Relaxed structures from a DFT study of H at the coincidence interface of Ru(0001) with O-terminated α-quartz SiO2(0001)

They can include metastable forms and reference structures, such as a clean host or a free molecule. Learned potentials proposed many of the starting structures, and made any amorphous part.

A slab (O48Ru91Si20), relaxed in r2SCAN with the first 25 atoms held:
159
Lattice="9.4652 2.342 0 -6.7608 7.0261 0 0 0 37.14" pbc="T T F"
Si 2.09 1.326 15.209
Si 6.592 3.058 15.228
Si 3.557 6.033 15.206
Si -1.089 5.077 15.303
O 6.552 4.449 16.041
O 3.452 4.636 15.992
O 1.813 2.608 16.143
O -4.709 7.048 16.205
O 6.249 1.89 16.342
O -1.665 6.231 16.326
O 3.222 7.204 16.305
O -0.812 3.856 16.372
Ru -3.401 7.061 17.901
Ru -0.624 2.4 18.028
Ru 2.076 2.408 18.04
Ru 4.856 2.367 17.996
Ru -1.95 4.682 17.99
Ru 0.694 4.678 18.018
Ru 3.458 4.68 17.973
Ru 6.185 4.686 17.969
Ru 2.101 7.044 17.993
Ru -5.979 7.071 17.987
Ru -0.599 7.055 17.959
Ru 4.692 7.06 17.988
Ru 7.449 2.318 18.052
O -0.921 1.672 6.389
O 4.164 1.988 6.505
O 0.623 4.36 6.553
O 1.121 5.655 6.568
O -4.17 4.683 6.658
O -1.421 2.797 7.36
O -4.637 5.916 7.512
Si 3.839 2.536 7.947
Si -0.739 1.441 7.993
O 2.688 3.701 7.968
Si 1.606 4.9 8.022
Si -3.698 4.776 8.216
O -2.203 5.123 8.632
O 0.695 1.499 8.653
O 5.193 3.074 8.716
O 2.487 6.12 8.716
O 7.81 2.76 8.788
O 3.285 1.399 9.011
O 0.389 4.745 9.115
O 5.083 6.16 9.314
Si 6.43 2.646 9.629
Si 1.873 1.33 9.746
Si -1.078 4.775 9.751
Si 3.565 5.955 9.89
O -0.362 8.16 10.197
O -1.41 3.309 10.364
O -4.983 6.932 10.496
O 3.394 4.516 10.607
O 1.685 2.492 10.86
O 6.526 3.61 10.934
O -1.25 5.844 10.96
O 3.333 7.025 11.076
Si -0.783 7.298 11.485
Si -2.204 2.554 11.553
Si 2.414 3.716 11.602
Si -5.573 6.047 11.704
O -3.314 3.492 12.251
O 1.271 4.653 12.262
O -1.976 8.054 12.274
O 2.617 9.095 12.399
O 0.424 7.097 12.56
O -1.141 2.126 12.697
O 3.32 3.178 12.812
O -4.386 5.795 12.794
Si 1.152 5.87 13.313
Si -0.426 0.897 13.446
Si 4.335 2.094 13.394
Si -3.573 4.55 13.437
O 2.598 6.249 13.916
O 5.585 2.927 13.989
O 0.989 1.362 14.051
O -2.145 4.925 14.104
O 3.581 1.311 14.587
O 0.313 5.455 14.64
O 8.087 2.751 14.663
O 5.043 6.273 14.651
Ru -0.61 0.802 20.037
Ru 2.095 0.801 20.029
Ru -1.985 3.145 20.042
Ru 3.448 3.147 20.047
Ru -3.328 5.505 20.005
Ru -0.628 5.506 20.025
Ru 2.084 5.487 20.019
Ru 4.794 5.493 20.02
Ru -1.967 7.826 20.02
Ru 3.419 7.838 20.049
Ru 0.734 3.144 20.063
Ru 6.14 3.169 20.056
Ru 0.733 7.832 20.07
Ru -0.624 2.371 22.185
Ru 2.091 2.371 22.174
Ru 4.784 2.37 22.171
Ru 7.498 2.381 22.186
Ru -1.984 4.718 22.159
Ru 0.739 4.719 22.169
Ru 3.438 4.716 22.176
Ru 6.129 4.725 22.176
Ru 2.083 7.048 22.174
Ru -6.029 7.063 22.179
Ru -3.32 7.058 22.165
Ru -0.623 7.057 22.17
Ru 4.79 7.055 22.167
Ru -0.618 0.813 24.32
Ru 2.087 0.81 24.323
Ru -1.971 3.155 24.32
Ru 0.731 3.155 24.322
Ru 3.437 3.156 24.319
Ru 6.139 3.154 24.325
Ru -3.326 5.498 24.316
Ru -0.622 5.495 24.313
Ru 2.084 5.495 24.321
Ru 4.787 5.499 24.319
Ru -1.973 7.837 24.321
Ru 0.731 7.838 24.32
Ru 3.437 7.837 24.323
Ru -0.621 2.375 26.457
Ru 2.084 2.375 26.454
Ru 4.789 2.374 26.454
Ru 7.493 2.373 26.457
Ru -1.972 4.717 26.451
Ru 0.73 4.716 26.452
Ru 3.437 4.716 26.457
Ru 6.141 4.717 26.451
Ru -6.028 7.059 26.455
Ru -3.323 7.057 26.453
Ru -0.62 7.057 26.451
Ru 2.085 7.059 26.452
Ru 4.788 7.059 26.453
Ru -0.619 0.812 28.59
Ru 2.085 0.813 28.59
Ru -1.972 3.155 28.59
Ru 0.734 3.155 28.591
Ru 3.437 3.154 28.59
Ru 6.141 3.156 28.591
Ru -3.323 5.497 28.591
Ru -0.62 5.497 28.59
Ru 2.084 5.498 28.589
Ru 4.79 5.497 28.589
Ru -1.971 7.838 28.591
Ru 0.733 7.839 28.59
Ru 3.437 7.839 28.592
Ru -0.621 2.376 30.637
Ru 2.084 2.377 30.638
Ru 4.789 2.376 30.637
Ru 7.494 2.375 30.638
Ru -1.971 4.719 30.637
Ru 0.733 4.715 30.637
Ru 3.437 4.718 30.639
Ru 6.141 4.716 30.637
Ru -6.028 7.06 30.638
Ru -3.323 7.059 30.637
Ru -0.621 7.06 30.637
Ru 2.088 7.06 30.637
Ru 4.787 7.059 30.638

A slab (HO48Ru91Si20), relaxed in r2SCAN with the first 25 atoms held:
160
Lattice="9.4652 2.342 0 -6.7608 7.0261 0 0 0 37.14" pbc="T T F"
Si 2.09 1.326 15.209
Si 6.592 3.058 15.228
Si 3.557 6.033 15.206
Si -1.089 5.077 15.303
O 6.552 4.449 16.041
O 3.452 4.636 15.992
O 1.813 2.608 16.143
O -4.709 7.048 16.205
O 6.249 1.89 16.342
O -1.665 6.231 16.326
O 3.222 7.204 16.305
O -0.812 3.856 16.372
Ru -3.401 7.061 17.901
Ru -0.624 2.4 18.028
Ru 2.076 2.408 18.04
Ru 4.856 2.367 17.996
Ru -1.95 4.682 17.99
Ru 0.694 4.678 18.018
Ru 3.458 4.68 17.973
Ru 6.185 4.686 17.969
Ru 2.101 7.044 17.993
Ru -5.979 7.071 17.987
Ru -0.599 7.055 17.959
Ru 4.692 7.06 17.988
Ru 7.449 2.318 18.052
H 0.12 0.793 6.051
O -0.63 1.312 6.343
O -3.656 3.926 6.417
O 3.472 2.692 6.549
O 0.685 5.725 6.599
O -4.192 5.055 7.072
O 0.215 7.052 7.321
O 3.023 3.866 7.544
Si -0.944 1.542 7.896
O -2.064 2.693 8.006
Si 3.815 2.568 8.135
Si -3.184 3.908 8.052
Si 1.072 5.946 8.164
O 0.426 1.821 8.742
O 7.907 2.575 8.656
O 5.299 2.697 8.67
O 2.542 6.318 8.656
O -2.309 5.084 8.788
O 3.025 1.511 9.033
O 5.112 5.742 9.091
O 0.31 5.096 9.299
Si 6.611 2.521 9.591
Si 3.655 5.861 9.746
Si 1.587 1.441 9.779
Si -1.184 4.909 9.921
O -0.138 8.1 10.311
O 3.221 4.416 10.361
O -5.247 6.995 10.431
O -1.285 3.46 10.614
O 6.616 3.649 10.754
O 1.575 2.493 11.008
O 3.576 6.889 10.991
O -1.432 5.993 11.098
Si -2.151 2.506 11.569
Si 2.337 3.787 11.568
Si -5.533 5.973 11.642
Si -0.815 7.391 11.592
O 4.762 1.283 12.182
O 1.249 4.812 12.184
O 6.16 5.689 12.325
O 2.66 8.863 12.489
O -1.126 1.916 12.66
O -4.265 5.768 12.653
O 3.311 3.386 12.79
O 0.296 7.159 12.753
Si 4.291 2.26 13.372
Si -3.546 4.519 13.406
Si 1.126 5.913 13.357
Si -0.409 0.73 13.46
O 2.587 6.263 13.926
O 5.566 3.018 14.001
O 0.976 1.278 14.062
O -2.123 4.91 14.086
O 3.551 1.397 14.519
O 5.028 6.332 14.634
O 8.071 2.662 14.68
O 0.343 5.391 14.673
Ru -0.61 0.801 20.036
Ru 2.095 0.801 20.029
Ru -1.986 3.145 20.042
Ru 3.448 3.147 20.047
Ru -3.328 5.505 20.006
Ru -0.628 5.506 20.025
Ru 2.084 5.487 20.019
Ru 4.794 5.493 20.02
Ru -1.967 7.826 20.02
Ru 3.419 7.838 20.049
Ru 0.734 3.144 20.063
Ru 6.14 3.169 20.056
Ru 0.732 7.832 20.07
Ru -0.624 2.371 22.184
Ru 2.092 2.371 22.174
Ru 4.784 2.37 22.171
Ru 7.498 2.381 22.186
Ru -1.985 4.718 22.159
Ru 0.738 4.719 22.169
Ru 3.438 4.716 22.176
Ru 6.129 4.725 22.176
Ru 2.083 7.048 22.174
Ru -6.029 7.063 22.179
Ru -3.32 7.057 22.165
Ru -0.624 7.057 22.17
Ru 4.79 7.055 22.167
Ru -0.618 0.813 24.32
Ru 2.087 0.81 24.323
Ru -1.971 3.155 24.32
Ru 0.731 3.155 24.322
Ru 3.437 3.156 24.319
Ru 6.139 3.154 24.325
Ru -3.326 5.498 24.316
Ru -0.622 5.495 24.313
Ru 2.084 5.495 24.321
Ru 4.787 5.499 24.319
Ru -1.973 7.837 24.321
Ru 0.731 7.838 24.32
Ru 3.437 7.837 24.323
Ru -0.621 2.375 26.456
Ru 2.084 2.375 26.454
Ru 4.789 2.374 26.454
Ru 7.493 2.373 26.457
Ru -1.972 4.717 26.451
Ru 0.73 4.716 26.451
Ru 3.437 4.716 26.457
Ru 6.141 4.717 26.451
Ru -6.028 7.059 26.455
Ru -3.324 7.057 26.453
Ru -0.62 7.057 26.451
Ru 2.085 7.059 26.451
Ru 4.788 7.059 26.453
Ru -0.619 0.812 28.589
Ru 2.085 0.813 28.59
Ru -1.972 3.155 28.59
Ru 0.734 3.155 28.591
Ru 3.437 3.154 28.59
Ru 6.141 3.156 28.591
Ru -3.323 5.497 28.591
Ru -0.62 5.497 28.59
Ru 2.084 5.497 28.589
Ru 4.79 5.497 28.589
Ru -1.971 7.838 28.591
Ru 0.733 7.839 28.59
Ru 3.437 7.839 28.591
Ru -0.621 2.376 30.637
Ru 2.084 2.377 30.638
Ru 4.789 2.376 30.637
Ru 7.494 2.375 30.638
Ru -1.971 4.719 30.637
Ru 0.733 4.714 30.637
Ru 3.437 4.718 30.639
Ru 6.141 4.716 30.637
Ru -6.029 7.06 30.638
Ru -3.323 7.059 30.637
Ru -0.621 7.06 30.637
Ru 2.088 7.06 30.637
Ru 4.787 7.059 30.638

A slab (HO48Ru91Si20), relaxed in r2SCAN with the first 25 atoms held:
160
Lattice="9.4652 2.342 0 -6.7608 7.0261 0 0 0 37.14" pbc="T T F"
Si 2.09 1.326 15.209
Si 6.592 3.058 15.228
Si 3.557 6.033 15.206
Si -1.089 5.077 15.303
O 6.552 4.449 16.041
O 3.452 4.636 15.992
O 1.813 2.608 16.143
O -4.709 7.048 16.205
O 6.249 1.89 16.342
O -1.665 6.231 16.326
O 3.222 7.204 16.305
O -0.812 3.856 16.372
Ru -3.401 7.061 17.901
Ru -0.624 2.4 18.028
Ru 2.076 2.408 18.04
Ru 4.856 2.367 17.996
Ru -1.95 4.682 17.99
Ru 0.694 4.678 18.018
Ru 3.458 4.68 17.973
Ru 6.185 4.686 17.969
Ru 2.101 7.044 17.993
Ru -5.979 7.071 17.987
Ru -0.599 7.055 17.959
Ru 4.692 7.06 17.988
Ru 7.449 2.318 18.052
H 8.421 3.257 5.734
O -0.398 1.096 6.419
O 3.545 2.703 6.54
O 5.397 5.58 6.546
O -3.624 4.581 6.589
O 0.675 5.789 6.593
O 0.215 7.113 7.336
O 3.064 3.867 7.521
Si -0.865 1.474 7.903
O -1.977 2.648 7.941
Si -3.159 3.775 8.01
Si 3.864 2.582 8.131
Si 1.051 5.981 8.165
O 0.491 1.815 8.727
O 7.954 2.562 8.722
O 5.351 2.74 8.659
O 2.53 6.319 8.658
O -2.351 5.014 8.771
O 3.088 1.526 9.042
O 5.113 5.821 9.108
O 0.277 5.116 9.278
Si 6.631 2.522 9.618
Si 3.65 5.883 9.749
Si 1.642 1.438 9.774
Si -1.219 4.899 9.896
O -0.16 8.093 10.314
O 3.238 4.428 10.359
O -5.204 6.994 10.427
O -1.275 3.449 10.601
O 6.622 3.649 10.779
O 1.605 2.492 11.001
O 3.546 6.906 10.997
O -1.467 5.987 11.074
Si -2.145 2.52 11.577
Si 2.354 3.792 11.564
Si -5.536 5.987 11.64
Si -0.838 7.372 11.587
O 4.749 1.27 12.186
O 1.258 4.808 12.179
O 6.161 5.711 12.314
O 2.65 8.896 12.464
O -1.128 1.949 12.684
O -4.283 5.776 12.668
O 0.28 7.139 12.742
O 3.324 3.393 12.79
Si 4.293 2.258 13.372
Si -3.55 4.527 13.408
Si 1.126 5.907 13.353
Si -0.411 0.745 13.461
O 2.582 6.269 13.928
O 5.572 3.012 13.996
O 0.979 1.279 14.061
O -2.128 4.919 14.088
O 3.552 1.401 14.523
O 5.028 6.326 14.632
O 8.073 2.663 14.678
O 0.343 5.381 14.668
Ru -0.61 0.801 20.036
Ru 2.095 0.801 20.029
Ru -1.986 3.145 20.042
Ru 3.448 3.148 20.047
Ru -3.328 5.505 20.006
Ru -0.628 5.506 20.025
Ru 2.084 5.487 20.019
Ru 4.794 5.493 20.02
Ru -1.967 7.826 20.02
Ru 3.419 7.838 20.049
Ru 0.734 3.144 20.063
Ru 6.14 3.169 20.056
Ru 0.732 7.832 20.07
Ru -0.624 2.371 22.184
Ru 2.091 2.371 22.174
Ru 4.784 2.371 22.171
Ru 7.498 2.381 22.186
Ru -1.985 4.718 22.159
Ru 0.738 4.719 22.169
Ru 3.438 4.716 22.176
Ru 6.129 4.725 22.176
Ru 2.083 7.048 22.174
Ru -6.029 7.064 22.179
Ru -3.32 7.058 22.165
Ru -0.624 7.057 22.17
Ru 4.79 7.055 22.167
Ru -0.618 0.813 24.32
Ru 2.087 0.81 24.323
Ru -1.971 3.155 24.32
Ru 0.731 3.155 24.322
Ru 3.437 3.156 24.319
Ru 6.139 3.154 24.325
Ru -3.326 5.498 24.316
Ru -0.623 5.495 24.313
Ru 2.084 5.495 24.321
Ru 4.787 5.499 24.319
Ru -1.973 7.837 24.321
Ru 0.731 7.838 24.32
Ru 3.437 7.837 24.323
Ru -0.621 2.375 26.456
Ru 2.084 2.375 26.454
Ru 4.789 2.374 26.454
Ru 7.493 2.373 26.457
Ru -1.972 4.717 26.451
Ru 0.73 4.716 26.451
Ru 3.437 4.716 26.457
Ru 6.141 4.717 26.451
Ru -6.028 7.059 26.455
Ru -3.324 7.058 26.453
Ru -0.62 7.057 26.451
Ru 2.085 7.059 26.451
Ru 4.788 7.059 26.453
Ru -0.619 0.812 28.589
Ru 2.085 0.814 28.59
Ru -1.972 3.155 28.59
Ru 0.733 3.155 28.591
Ru 3.436 3.154 28.59
Ru 6.141 3.156 28.591
Ru -3.323 5.497 28.591
Ru -0.62 5.497 28.59
Ru 2.084 5.498 28.589
Ru 4.79 5.497 28.589
Ru -1.971 7.838 28.591
Ru 0.733 7.839 28.59
Ru 3.437 7.839 28.591
Ru -0.621 2.376 30.637
Ru 2.084 2.377 30.638
Ru 4.789 2.376 30.637
Ru 7.493 2.376 30.638
Ru -1.971 4.719 30.637
Ru 0.733 4.715 30.637
Ru 3.436 4.719 30.639
Ru 6.141 4.716 30.637
Ru -6.029 7.06 30.638
Ru -3.324 7.059 30.637
Ru -0.621 7.06 30.637
Ru 2.087 7.06 30.637
Ru 4.787 7.059 30.638

A slab (O48Ru91Si20), relaxed in r2SCAN with the first 25 atoms held:
159
Lattice="9.4652 2.342 0 -6.7608 7.0261 0 0 0 37.14" pbc="T T F"
Si 2.09 1.326 15.209
Si 6.592 3.058 15.228
Si 3.557 6.033 15.206
Si -1.089 5.077 15.303
O 6.552 4.449 16.041
O 3.452 4.636 15.992
O 1.813 2.608 16.143
O -4.709 7.048 16.205
O 6.249 1.89 16.342
O -1.665 6.231 16.326
O 3.222 7.204 16.305
O -0.812 3.856 16.372
Ru -3.401 7.061 17.901
Ru -0.624 2.4 18.028
Ru 2.076 2.408 18.04
Ru 4.856 2.367 17.996
Ru -1.95 4.682 17.99
Ru 0.694 4.678 18.018
Ru 3.458 4.68 17.973
Ru 6.185 4.686 17.969
Ru 2.101 7.044 17.993
Ru -5.979 7.071 17.987
Ru -0.599 7.055 17.959
Ru 4.692 7.06 17.988
Ru 7.449 2.318 18.052
O -0.442 1.119 6.366
O 3.563 2.731 6.533
O -3.672 4.492 6.597
O 5.355 5.518 6.569
O 0.659 5.799 6.6
O 0.202 7.102 7.328
O 3.115 3.893 7.494
Si -0.855 1.444 7.85
O -1.998 2.614 7.98
Si -3.153 3.74 8.041
Si 3.876 2.585 8.128
Si 1.05 5.987 8.175
O 7.971 2.535 8.71
O 5.354 2.728 8.671
O 2.531 6.318 8.657
O 0.451 1.831 8.776
O -2.351 5.006 8.757
O 3.064 1.548 9.023
O 5.107 5.82 9.128
O 0.272 5.127 9.285
Si 6.656 2.519 9.606
Si 1.627 1.443 9.777
Si 3.641 5.885 9.761
Si -1.227 4.906 9.895
O -0.148 8.094 10.318
O 3.225 4.43 10.365
O -5.184 6.992 10.429
O -1.279 3.468 10.619
O 6.639 3.647 10.771
O 1.616 2.479 11.024
O 3.535 6.911 11.005
O -1.484 6.003 11.063
Si -2.144 2.519 11.576
Si 2.351 3.789 11.574
Si -5.533 5.992 11.64
Si -0.841 7.38 11.583
O 4.748 1.281 12.183
O 1.253 4.806 12.186
O 6.154 5.701 12.318
O 2.652 8.903 12.463
O -1.131 1.955 12.692
O -4.284 5.771 12.672
O 0.268 7.136 12.747
O 3.325 3.406 12.802
Si 4.292 2.263 13.373
Si -3.551 4.522 13.407
Si 1.122 5.909 13.355
Si -0.413 0.749 13.46
O 2.579 6.272 13.931
O 5.571 3.014 14
O 0.977 1.281 14.066
O -2.128 4.914 14.089
O 3.552 1.402 14.524
O 5.029 6.325 14.637
O 8.073 2.663 14.681
O 0.345 5.385 14.676
Ru -0.61 0.801 20.037
Ru 2.095 0.801 20.029
Ru -1.986 3.145 20.042
Ru 3.448 3.148 20.047
Ru -3.328 5.506 20.006
Ru -0.628 5.506 20.025
Ru 2.084 5.487 20.019
Ru 4.794 5.493 20.02
Ru -1.967 7.826 20.02
Ru 3.419 7.838 20.049
Ru 0.734 3.144 20.063
Ru 6.14 3.169 20.056
Ru 0.732 7.832 20.07
Ru -0.624 2.371 22.185
Ru 2.091 2.371 22.174
Ru 4.784 2.371 22.171
Ru 7.498 2.381 22.186
Ru -1.985 4.718 22.159
Ru 0.738 4.719 22.169
Ru 3.438 4.716 22.176
Ru 6.129 4.725 22.176
Ru 2.083 7.048 22.174
Ru -6.029 7.064 22.179
Ru -3.32 7.058 22.165
Ru -0.624 7.057 22.17
Ru 4.79 7.055 22.167
Ru -0.618 0.813 24.32
Ru 2.087 0.81 24.324
Ru -1.971 3.155 24.32
Ru 0.731 3.155 24.322
Ru 3.437 3.156 24.319
Ru 6.139 3.154 24.325
Ru -3.326 5.499 24.317
Ru -0.622 5.495 24.313
Ru 2.084 5.495 24.321
Ru 4.787 5.499 24.319
Ru -1.973 7.837 24.321
Ru 0.731 7.838 24.32
Ru 3.437 7.837 24.323
Ru -0.621 2.375 26.457
Ru 2.084 2.375 26.454
Ru 4.789 2.374 26.454
Ru 7.493 2.373 26.457
Ru -1.972 4.717 26.451
Ru 0.73 4.716 26.452
Ru 3.437 4.716 26.457
Ru 6.141 4.717 26.451
Ru -6.028 7.059 26.455
Ru -3.324 7.058 26.453
Ru -0.62 7.057 26.451
Ru 2.085 7.059 26.452
Ru 4.788 7.059 26.453
Ru -0.619 0.812 28.59
Ru 2.085 0.814 28.59
Ru -1.972 3.156 28.59
Ru 0.733 3.155 28.591
Ru 3.436 3.154 28.59
Ru 6.141 3.156 28.591
Ru -3.323 5.497 28.592
Ru -0.62 5.497 28.59
Ru 2.084 5.498 28.589
Ru 4.79 5.497 28.589
Ru -1.971 7.839 28.591
Ru 0.733 7.839 28.59
Ru 3.437 7.839 28.592
Ru -0.621 2.376 30.637
Ru 2.084 2.377 30.639
Ru 4.789 2.376 30.637
Ru 7.493 2.376 30.638
Ru -1.971 4.719 30.637
Ru 0.733 4.715 30.637
Ru 3.437 4.719 30.639
Ru 6.141 4.716 30.638
Ru -6.029 7.06 30.638
Ru -3.323 7.059 30.637
Ru -0.621 7.06 30.637
Ru 2.087 7.06 30.637
Ru 4.787 7.059 30.638

A slab (HO48Ru91Si20), relaxed in r2SCAN with the first 25 atoms held:
160
Lattice="9.4652 2.342 0 -6.7608 7.0261 0 0 0 37.14" pbc="T T F"
Si 2.09 1.326 15.209
Si 6.592 3.058 15.228
Si 3.557 6.033 15.206
Si -1.089 5.077 15.303
O 6.552 4.449 16.041
O 3.452 4.636 15.992
O 1.813 2.608 16.143
O -4.709 7.048 16.205
O 6.249 1.89 16.342
O -1.665 6.231 16.326
O 3.222 7.204 16.305
O -0.812 3.856 16.372
Ru -3.401 7.061 17.901
Ru -0.624 2.4 18.028
Ru 2.076 2.408 18.04
Ru 4.856 2.367 17.996
Ru -1.95 4.682 17.99
Ru 0.694 4.678 18.018
Ru 3.458 4.68 17.973
Ru 6.185 4.686 17.969
Ru 2.101 7.044 17.993
Ru -5.979 7.071 17.987
Ru -0.599 7.055 17.959
Ru 4.692 7.06 17.988
Ru 7.449 2.318 18.052
O -1.026 1.625 6.493
O 3.567 2.666 6.602
O -4.175 4.887 6.57
O 0.58 6.057 6.555
O -0.003 7.229 7.496
O -1.489 2.718 7.585
O 3.101 3.803 7.645
O -4.784 6.005 7.563
Si -0.61 1.426 8.044
Si 4.045 2.576 8.146
Si 0.9 6.043 8.14
Si -3.845 4.815 8.15
O 0.889 1.577 8.554
O 5.558 2.834 8.573
O -2.418 5.198 8.749
O 2.343 6.383 8.73
O 8.15 2.681 8.996
O 4.933 6.061 9.121
O 3.422 1.506 9.179
O 0.187 5.006 9.151
Si 6.695 2.538 9.673
Si 1.921 1.337 9.764
Si -1.273 4.867 9.829
Si 3.468 5.969 9.804
O -0.183 8.07 10.273
O -1.436 3.365 10.399
O 3.211 4.477 10.376
O -4.974 6.907 10.442
O 1.648 2.444 10.915
O 6.555 3.589 10.899
O -1.411 5.905 11.067
O 3.397 6.967 11.07
Si 2.36 3.742 11.549
Si -2.2 2.536 11.561
Si -0.808 7.318 11.562
Si -5.544 6.021 11.675
O 1.246 4.707 12.206
O -1.981 8.202 12.214
O 6.137 5.782 12.27
O 2.642 9.063 12.37
O -1.114 2.092 12.666
O 3.359 3.319 12.732
O -4.345 5.784 12.747
O 0.355 7.097 12.668
Si 1.145 5.861 13.339
Si -0.417 0.859 13.432
Si 4.317 2.203 13.368
Si -3.562 4.538 13.433
O 2.601 6.24 13.905
O 0.984 1.334 14.049
O 5.573 2.99 13.991
O -2.129 4.922 14.083
O 3.552 1.374 14.518
O 8.068 2.717 14.623
O 5.039 6.295 14.645
O 0.337 5.393 14.656
Ru -0.61 0.801 20.035
Ru 2.095 0.801 20.028
Ru -1.986 3.145 20.041
Ru 3.448 3.147 20.045
Ru -3.329 5.505 20.005
Ru -0.628 5.506 20.025
Ru 2.084 5.486 20.018
Ru 4.794 5.492 20.019
Ru -1.967 7.825 20.02
Ru 3.419 7.838 20.049
Ru 0.734 3.143 20.063
Ru 6.139 3.169 20.056
Ru 0.732 7.831 20.068
Ru -0.624 2.371 22.184
Ru 2.091 2.37 22.173
Ru 4.784 2.37 22.17
Ru 7.498 2.38 22.186
Ru -1.985 4.718 22.16
Ru 0.738 4.719 22.168
Ru 3.438 4.716 22.175
Ru 6.129 4.724 22.175
Ru 2.083 7.048 22.174
Ru -6.03 7.063 22.179
Ru -3.321 7.057 22.165
Ru -0.625 7.057 22.169
Ru 4.791 7.054 22.166
Ru -0.619 0.811 24.322
Ru 2.085 0.809 24.322
Ru -1.971 3.154 24.318
Ru 0.73 3.154 24.32
Ru 3.436 3.156 24.317
Ru 6.139 3.153 24.323
Ru -3.328 5.498 24.315
Ru -0.623 5.496 24.312
Ru 2.084 5.496 24.319
Ru 4.786 5.5 24.318
Ru -1.973 7.836 24.319
Ru 0.731 7.838 24.321
Ru 3.435 7.837 24.325
Ru 2.082 2.376 26.45
Ru 4.788 2.372 26.449
Ru -1.973 4.717 26.449
Ru 0.729 4.717 26.447
Ru 6.14 4.717 26.447
Ru -3.324 7.057 26.449
Ru -0.621 2.374 26.459
Ru 7.49 2.373 26.462
Ru 3.438 4.716 26.453
Ru -6.028 7.059 26.46
Ru -0.621 7.058 26.454
Ru 2.084 7.058 26.457
Ru 4.786 7.058 26.456
Ru -0.621 0.813 28.596
Ru 2.088 0.818 28.581
Ru -1.974 3.155 28.586
Ru 0.733 3.158 28.589
Ru 3.435 3.155 28.591
Ru 6.133 3.157 28.582
Ru -3.325 5.498 28.587
Ru -0.621 5.497 28.586
Ru 2.084 5.491 28.579
Ru 4.79 5.495 28.588
Ru -1.976 7.838 28.59
Ru 0.731 7.838 28.596
Ru 3.436 7.839 28.599
Ru -0.622 2.391 30.635
Ru 2.079 2.38 30.636
Ru 4.786 2.372 30.635
Ru -1.972 4.719 30.631
Ru 0.729 4.717 30.633
Ru 3.44 4.72 30.637
Ru 6.143 4.716 30.633
Ru -3.327 7.056 30.633
Ru -0.636 7.054 30.634
Ru 4.798 7.052 30.636
Ru 7.48 2.381 30.657
Ru 2.087 7.049 30.656
Ru -6.02 7.068 30.657
H 2.087 8.617 31.715
